Relaxed structures from a DFT study of these cases:
- the reaction Al(Me2amd)2* + H(Me2amd)(g) → Al(Me2amd)3* + H* (on O) (Me2amd = N,N'-dimethylacetamidinate) at a top Al atom (originally bonded to 3 O) on bare α-Al2O3(0001)
- the reaction Al(Me2amd)3* + 3 H* (on O) → Al vacancy holding 3 H + Al(Me2amd)3(g) (Me2amd = N,N'-dimethylacetamidinate) at a top Al atom (originally bonded to 3 O) on bare α-Al2O3(0001)
- the reaction Al* + 3 H(Me2amd)(g) → Al vacancy holding 3 H + Al(Me2amd)3(g) (Me2amd = N,N'-dimethylacetamidinate) at a top Al atom (originally bonded to 3 O) on bare α-Al2O3(0001)
- the etch reaction 1/2 Al2O3(s) + 3 H(Me2amd)(g) → Al(Me2amd)3(g) + 1.5 H2O(g) (Me2amd = N,N'-dimethylacetamidinate) of bulk Al2O3 (R-3c)
- a top Al atom (originally bonded to 3 O) carrying 2 Me2amd (the surface has 2 H on its O atoms; Me2amd = N,N'-dimethylacetamidinate) on bare α-Al2O3(0001)
- a top Al atom (originally bonded to 3 O) carrying 3 Me2amd (the surface has 3 H on its O atoms; Me2amd = N,N'-dimethylacetamidinate) on bare α-Al2O3(0001)

They can include metastable forms and reference structures, such as a clean host or a free molecule. Learned potentials proposed many of the starting structures, and made any amorphous part.

A slab (Al56C12H30N6O84), relaxed in r2SCAN+rVV10 with the first 35 atoms held:
188
Lattice="12.5758 0 0 -6.2879 10.891 0 0 0 27.5" pbc="T T F"
Al 0.001 0 6
Al 8.085 1.556 6
Al 3.594 3.112 6
Al -0.897 4.668 6
Al 7.187 6.224 6
Al 2.696 7.78 6
Al -1.796 9.335 6
O 11.002 0.59 6.137
O 1.299 1.069 6.137
O 3.871 1.453 6.137
O 6.511 2.146 6.137
O 9.383 2.625 6.137
O -0.621 3.009 6.137
O 2.019 3.702 6.137
O 4.892 4.181 6.137
O 7.464 4.565 6.137
O -2.472 5.258 6.137
O 0.401 5.737 6.137
O 2.972 6.121 6.137
O 5.612 6.814 6.137
O -4.091 7.293 6.137
O -1.519 7.677 6.137
O 1.121 8.369 6.137
O 3.994 8.848 6.137
O 6.565 9.233 6.137
O -3.37 9.925 6.137
O -0.498 10.404 6.137
O 2.074 10.789 6.137
Al 5.391 1.038 7.002
Al 0.899 2.594 7.002
Al 8.984 4.149 7.002
Al 4.492 5.705 7.002
Al 0.001 7.261 7.002
Al -4.491 8.817 7.002
Al 3.594 10.373 7.002
Al 2.696 0.514 7.283
Al 10.775 2.07 7.277
Al 6.291 3.631 7.282
Al 1.804 5.198 7.285
Al -2.695 6.75 7.286
Al 5.387 8.297 7.283
Al 0.902 9.85 7.285
O 4.995 9.885 8.246
O 4.275 0.069 8.288
O 6.787 0.567 8.266
O 9.599 0.945 8.259
O -0.202 1.625 8.284
O 2.314 2.122 8.3
O 5.098 2.49 8.284
O 7.876 3.17 8.289
O 10.398 3.678 8.299
O 0.612 4.04 8.292
O 3.363 4.717 8.295
O 5.89 5.216 8.275
O 8.709 5.593 8.294
O -1.124 6.293 8.283
O 1.401 6.789 8.277
O 4.198 7.14 8.274
O 6.973 7.838 8.277
O -3.098 8.347 8.28
O -0.298 8.734 8.301
O 2.483 9.398 8.265
O -4.771 10.286 8.286
Al -0.886 4.693 9.149
Al 8.099 1.534 9.166
Al 3.606 3.115 9.209
Al 7.175 6.218 9.161
Al 2.702 7.783 9.196
Al -1.825 9.35 9.209
Al 6.273 10.855 9.162
Al 5.409 1.04 9.527
Al 0.904 2.586 9.521
Al 8.981 4.143 9.611
Al 4.476 5.721 9.587
Al 0.027 7.325 9.622
Al -4.499 8.821 9.623
Al 3.576 10.328 9.604
O 8.376 0.139 10.427
O 11.202 0.442 10.372
O 0.218 5.68 10.445
O 1.341 8.295 10.438
O 3.826 8.719 10.439
O 6.57 9.467 10.437
O 1.12 1.051 10.537
O 3.944 1.627 10.538
O 6.681 2.045 10.47
O 9.228 2.548 10.486
O -0.632 3.226 10.545
O 4.678 4.089 10.474
O 7.479 4.785 10.472
O 2.982 6.314 10.504
O 5.785 6.697 10.463
O 8.313 7.162 10.455
O -1.546 7.898 10.451
O -3.186 9.777 10.508
O -0.678 10.398 10.544
O 2.127 3.551 10.557
O -2.271 5.12 10.555
Al 10.778 1.898 11.304
Al -2.698 6.769 11.338
Al 6.291 3.654 11.418
Al 5.382 8.349 11.496
Al 0.943 9.836 11.529
Al 2.7 0.454 11.56
Al 1.804 5.281 11.557
Al -0.807 4.886 11.706
Al 7.171 6.258 11.733
Al 8.158 1.54 11.757
Al 3.615 3.104 11.841
Al 2.677 7.853 11.808
Al 6.282 10.867 11.791
Al -1.795 9.238 11.861
Al 0.915 2.603 12.207
Al 5.385 0.977 12.267
O -0.443 1.599 12.532
O -0.227 8.801 12.513
O 6.988 0.487 12.598
O 9.678 1.171 12.566
O 2.466 1.992 12.625
O 5.183 2.667 12.586
O 7.763 3.156 12.568
O 0.575 4.256 12.574
H 8.671 4.72 12.614
O 6.069 5.12 12.591
O 8.753 5.704 12.643
O 1.521 6.747 12.635
O 4.215 7.388 12.635
O 6.82 7.776 12.552
O 2.383 9.412 12.593
O 5.133 9.816 12.583
O -4.774 10.432 12.596
O 3.201 4.649 12.656
Al 4.497 5.737 12.724
O -1.363 6.304 12.68
O -2.186 10.796 12.656
O -2.997 8.08 12.758
Al -4.56 8.84 13.221
Al 3.654 10.437 13.277
H 7.331 3.014 13.417
Al 0.042 7.288 13.479
Al -2.781 6.402 14.127
H 1.325 9.658 14.427
H 10.228 2.574 14.541
H 7.271 4.754 14.59
H 8.837 3.604 14.741
N -1.96 4.683 14.66
N 0.114 5.758 14.844
H 2.128 5.079 14.877
C 9.871 3.479 15.036
C -0.652 4.705 15.039
O 3.81 10.464 15.003
H 1.721 0.118 15.1
N 7.967 6.653 15.072
N -0.237 8.449 15.051
N -4.674 8.938 15.076
H -0.004 10.561 15.126
H -0.482 2.568 15.213
C 0.582 9.641 15.214
C 7.208 5.457 15.413
C 1.451 5.742 15.427
H 1.868 6.751 15.371
H 6.143 5.667 15.542
H 0.998 3.439 15.605
C 7.527 7.785 15.621
H 3.069 10.718 15.55
C -0.085 3.466 15.685
N -2.072 7.26 15.731
C -5.005 10.216 15.704
H 6.489 10.382 15.75
C -1.181 8.234 15.932
H 9.881 3.302 16.12
H 1.088 9.639 16.186
H 7.57 4.968 16.327
H 5.578 8.08 16.432
H 1.442 5.452 16.483
H -0.351 3.415 16.746
H -2.905 5.627 16.746
H -4.588 10.284 16.714
C 6.579 7.808 16.785
H -1.241 10.144 16.875
C -2.551 6.632 16.964
C -1.269 9.093 17.167
H 6.532 6.86 17.313
H -3.375 7.171 17.445
H 6.876 8.586 17.487
H -1.741 6.53 17.693
H -2.186 8.916 17.72
H -0.418 8.927 17.834
